Relaxed crystal structures

MnSeO4 (Cmcm), relaxed in r2SCAN+U:
{"group": "Cmcm", "cell": {"a": 5.562, "b": 8.357, "c": 6.831}, "sites": [["Mn", "4a", 0, 0, 0], ["Se", "4c", 0, 0.3541, 0.25], ["O", "8f", 0, 0.2489, 0.0492], ["O", "8g", 0.2435, 0.4709, 0.25]]}

MnSeO3 (R3c), relaxed in r2SCAN+U:
{"group": "R3c", "cell": {"a": 5.196, "c": 16.398}, "sites": [["Mn", "6a", 0, 0, 0.004], ["Se", "6a", 0, 0, 0.2897], ["O", "18b", 0.304, 0.0024, 0.2462]]}

MnSeO3 (R-3), relaxed in r2SCAN+U:
{"group": "R-3", "cell": {"a": 5.123, "c": 19.105}, "sites": [["Mn", "6c", 0, 0, 0.3339], ["Se", "6c", 0, 0, 0.102], ["O", "18f", 0.3043, 0.001, 0.0641]]}

MnSeO3 (P-31m), relaxed in r2SCAN+U:
{"group": "P-31m", "cell": {"a": 5.115, "c": 8.512}, "sites": [["Mn", "2c", "1/3", "2/3", 0], ["Se", "2e", 0, 0, 0.2288], ["O", "6k", 0.3039, 0, 0.1443]]}

MnSeO3 (C2/m), relaxed in r2SCAN+U:
{"group": "C2/m", "cell": {"a": 5.128, "b": 8.847, "c": 7.106, "beta": 109.19}, "sites": [["Mn", "4g", 0, 0.3332, 0], ["Se", "4i", 0.1323, 0, 0.2902], ["O", "4i", 0.3862, 0, 0.1823], ["O", "8j", 0.9312, 0.1521, 0.1831]]}
